Relaxed structures: P-3m1 Ge2Sb2Te5(0001) on P21/c As2S3(010)

6 cells of Ge2Sb2Te5(0001) on 2 of As2S3(010), with [11-20] along [100]; the film is strained by +4.1% and +0.3% in the plane and −1.8% along its normal. The learned potential PET-MAD placed the film on the substrate, for up to three pairs of terminations. DFT then relaxed up to 6 Å on each side of the interface, with the rest of the substrate held and the rest of the film rigid, and the same atoms of each slab alone.

The interface (32 As, 24 Ge, 48 S, 24 Sb and 60 Te atoms), relaxed in r2SCAN+rVV10:
188
Lattice="4.2578 0 0 -0.1768 22.9432 0 0 0 64.8" pbc="T T F"
S 0.108 9.723 6.782
S 0.019 21.195 6.782
S 0.158 4.653 6.877
S 0.07 16.124 6.877
As 1.598 11.314 7.458
As 1.51 22.785 7.458
As 1.663 3.079 7.559
As 1.574 14.551 7.559
S 2.47 7.175 7.782
S 2.381 18.647 7.782
S 0.378 1.438 8.504
S 0.289 12.909 8.504
As 3.77 5.612 8.819
As 3.75 8.818 8.76
As 3.682 17.084 8.819
As 3.661 20.289 8.76
S 2.23 10.385 9.407
S 2.141 21.856 9.407
S 2.284 4.006 9.532
S 2.195 15.477 9.532
S 2.025 7.484 11.59
S 1.936 18.955 11.59
S 2.08 1.14 11.769
S 1.991 12.611 11.769
As 0.55 5.888 12.319
As 0.462 17.359 12.319
As 0.57 2.692 12.443
As 0.482 14.164 12.443
S 3.926 10.07 12.587
S 3.838 21.542 12.587
S 1.842 4.334 13.422
S 1.753 15.806 13.422
As 2.655 8.428 13.566
As 2.566 19.9 13.566
As 2.724 0.152 13.69
As 2.635 11.623 13.69
S 4.164 6.875 14.24
S 4.076 18.347 14.24
S 4.198 1.748 14.42
S 4.109 13.22 14.42
S -0.028 9.724 16.394
S -0.117 21.195 16.394
S 0.005 4.596 16.574
S -0.084 16.068 16.574
As 1.446 11.32 17.124
As 1.357 22.791 17.124
As 1.515 3.043 17.248
As 1.426 14.515 17.248
S 2.328 7.137 17.392
S 2.239 18.609 17.392
S 0.243 1.401 18.227
S 0.155 12.873 18.227
As 3.599 8.779 18.371
As 3.511 20.251 18.371
As 3.619 5.584 18.494
As 3.531 17.056 18.494
S 2.09 10.332 19.045
S 2.001 21.804 19.045
S 2.145 3.988 19.225
S 2.057 15.46 19.225
S 1.775 19.017 21.277
S 1.894 1.109 21.435
S 1.834 7.514 21.358
S 1.825 12.526 21.43
As 0.326 14.144 21.928
As 0.32 17.358 21.865
As 0.39 2.673 22.098
As 0.369 5.901 22.065
S 3.771 10.084 22.443
S 3.685 21.505 22.378
S 1.621 15.786 22.886
S 1.653 4.316 23.112
As 2.46 8.44 23.348
As 2.421 19.831 23.306
As 2.528 0.157 23.389
As 2.477 11.729 23.446
S 3.914 18.198 23.864
S 3.951 6.838 24.021
S 3.959 13.378 23.977
S 4.006 1.753 24.078
Te 1.823 15.65 26.902
Te 1.953 0.37 26.998
Te 4.047 4.181 26.956
Te 1.891 8.011 26.98
Te 3.971 11.744 26.992
Te 3.908 19.561 26.982
Sb 1.935 5.325 28.646
Sb 1.881 12.982 28.638
Sb 3.966 16.794 28.59
Sb 4.084 1.554 28.655
Sb 4.018 9.148 28.675
Sb 1.823 20.672 28.689
Te 1.945 2.982 30.629
Te 4.04 6.784 30.646
Te 1.889 10.64 30.624
Te 3.967 14.457 30.585
Te 1.819 18.278 30.617
Te 3.909 22.116 30.64
Ge 2.006 0.233 32.307
Ge 4.106 4.057 32.307
Ge 1.947 7.881 32.307
Ge 4.047 11.705 32.307
Ge 1.889 15.529 32.307
Ge 3.988 19.352 32.307
Te 4.085 1.742 34.007
Te 1.927 5.566 34.007
Te 4.026 9.39 34.007
Te 1.868 13.214 34.007
Te 3.967 17.038 34.007
Te 1.809 20.861 34.007
Ge 1.986 2.782 35.719
Ge 4.086 6.606 35.719
Ge 1.927 10.43 35.719
Ge 4.027 14.254 35.719
Ge 1.869 18.078 35.719
Ge 3.968 21.902 35.719
Te 1.975 0.43 37.348
Te 4.074 4.254 37.348
Te 1.916 8.078 37.348
Te 4.015 11.902 37.348
Te 1.857 15.726 37.348
Te 3.956 19.55 37.348
Sb 4.13 1.59 39.332
Sb 1.972 5.414 39.332
Sb 4.071 9.238 39.332
Sb 1.913 13.061 39.332
Sb 4.012 16.885 39.332
Sb 1.854 20.709 39.332
Te 1.97 2.987 40.989
Te 4.069 6.811 40.989
Te 1.911 10.634 40.989
Te 4.01 14.458 40.989
Te 1.852 18.282 40.989
Te 3.951 22.106 40.989
Te 1.97 0.355 44.017
Te 4.07 4.179 44.017
Te 1.911 8.003 44.017
Te 4.011 11.827 44.017
Te 1.852 15.651 44.017
Te 3.952 19.474 44.017
Sb 4.111 1.518 45.684
Sb 1.953 5.342 45.684
Sb 4.052 9.166 45.684
Sb 1.894 12.99 45.684
Sb 3.993 16.814 45.684
Sb 1.835 20.638 45.684
Te 1.955 2.974 47.678
Te 4.055 6.798 47.678
Te 1.896 10.622 47.678
Te 3.996 14.446 47.678
Te 1.837 18.27 47.678
Te 3.937 22.093 47.678
Ge 2.006 0.233 49.326
Ge 4.106 4.057 49.326
Ge 1.947 7.881 49.326
Ge 4.047 11.705 49.326
Ge 1.889 15.529 49.326
Ge 3.988 19.352 49.326
Te 4.085 1.742 51.026
Te 1.927 5.566 51.026
Te 4.026 9.39 51.026
Te 1.868 13.214 51.026
Te 3.967 17.038 51.026
Te 1.809 20.861 51.026
Ge 1.986 2.782 52.737
Ge 4.086 6.606 52.737
Ge 1.927 10.43 52.737
Ge 4.027 14.254 52.737
Ge 1.869 18.078 52.737
Ge 3.968 21.902 52.737
Te 1.98 0.495 54.404
Te 4.08 4.319 54.404
Te 1.921 8.143 54.404
Te 4.021 11.967 54.404
Te 1.862 15.791 54.404
Te 3.962 19.615 54.404
Sb 4.131 1.683 56.374
Sb 1.973 5.507 56.374
Sb 4.073 9.331 56.374
Sb 1.914 13.155 56.374
Sb 4.014 16.978 56.374
Sb 1.855 20.802 56.374
Te 1.975 3.11 58.037
Te 4.074 6.933 58.037
Te 1.916 10.757 58.037
Te 4.015 14.581 58.037
Te 1.857 18.405 58.037
Te 3.956 22.229 58.037

The strained slab of P-3m1 Ge2Sb2Te5(0001) alone (24 Ge, 24 Sb and 60 Te atoms), relaxed in r2SCAN+rVV10:
108
Lattice="4.2578 0 0 -0.1768 22.9432 0 0 0 44.8" pbc="T T F"
Te 1.941 0.369 6.862
Te 4.041 4.193 6.86
Te 1.883 8.017 6.861
Te 3.981 11.84 6.86
Te 1.823 15.664 6.861
Te 3.922 19.488 6.859
Sb 4.088 1.525 8.539
Sb 1.93 5.347 8.537
Sb 4.029 9.172 8.538
Sb 1.87 12.995 8.537
Sb 3.97 16.82 8.538
Sb 1.812 20.642 8.537
Te 1.936 2.993 10.511
Te 4.035 6.817 10.51
Te 1.877 10.641 10.511
Te 3.976 14.464 10.51
Te 1.818 18.288 10.511
Te 3.917 22.112 10.51
Ge 2.003 0.25 12.187
Ge 4.102 4.074 12.187
Ge 1.944 7.898 12.187
Ge 4.043 11.722 12.187
Ge 1.885 15.546 12.187
Ge 3.984 19.37 12.187
Te 4.082 1.759 13.886
Te 1.923 5.583 13.886
Te 4.023 9.407 13.886
Te 1.865 13.231 13.886
Te 3.964 17.055 13.886
Te 1.806 20.879 13.886
Ge 1.983 2.8 15.598
Ge 4.082 6.623 15.598
Ge 1.924 10.447 15.598
Ge 4.023 14.271 15.598
Ge 1.865 18.095 15.598
Ge 3.964 21.919 15.598
Te 1.971 0.447 17.227
Te 4.071 4.271 17.227
Te 1.912 8.095 17.227
Te 4.012 11.919 17.227
Te 1.853 15.743 17.227
Te 3.953 19.567 17.227
Sb 4.127 1.607 19.211
Sb 1.968 5.431 19.211
Sb 4.068 9.255 19.211
Sb 1.909 13.079 19.211
Sb 4.009 16.902 19.211
Sb 1.851 20.726 19.211
Te 1.966 3.004 20.868
Te 4.065 6.828 20.868
Te 1.907 10.652 20.868
Te 4.006 14.476 20.868
Te 1.848 18.299 20.868
Te 3.948 22.123 20.868
Te 1.967 0.372 23.896
Te 4.066 4.196 23.896
Te 1.908 8.02 23.896
Te 4.007 11.844 23.896
Te 1.849 15.668 23.896
Te 3.948 19.492 23.896
Sb 4.107 1.536 25.563
Sb 1.949 5.36 25.563
Sb 4.048 9.184 25.563
Sb 1.89 13.007 25.563
Sb 3.99 16.831 25.563
Sb 1.831 20.655 25.563
Te 1.952 2.991 27.557
Te 4.051 6.815 27.557
Te 1.893 10.639 27.557
Te 3.992 14.463 27.557
Te 1.834 18.287 27.557
Te 3.933 22.11 27.557
Ge 2.003 0.25 29.205
Ge 4.102 4.074 29.205
Ge 1.944 7.898 29.205
Ge 4.043 11.722 29.205
Ge 1.885 15.546 29.205
Ge 3.984 19.37 29.205
Te 4.082 1.759 30.905
Te 1.923 5.583 30.905
Te 4.023 9.407 30.905
Te 1.865 13.231 30.905
Te 3.964 17.055 30.905
Te 1.806 20.879 30.905
Ge 1.983 2.8 32.617
Ge 4.082 6.623 32.617
Ge 1.924 10.447 32.617
Ge 4.023 14.271 32.617
Ge 1.865 18.095 32.617
Ge 3.964 21.919 32.617
Te 1.977 0.512 34.283
Te 4.076 4.336 34.283
Te 1.918 8.16 34.283
Te 4.017 11.984 34.283
Te 1.859 15.808 34.283
Te 3.958 19.632 34.283
Sb 4.128 1.7 36.254
Sb 1.97 5.524 36.254
Sb 4.069 9.348 36.254
Sb 1.911 13.172 36.254
Sb 4.01 16.996 36.254
Sb 1.852 20.82 36.254
Te 1.971 3.127 37.917
Te 4.071 6.951 37.917
Te 1.912 10.774 37.917
Te 4.012 14.598 37.917
Te 1.853 18.422 37.917
Te 3.953 22.246 37.917
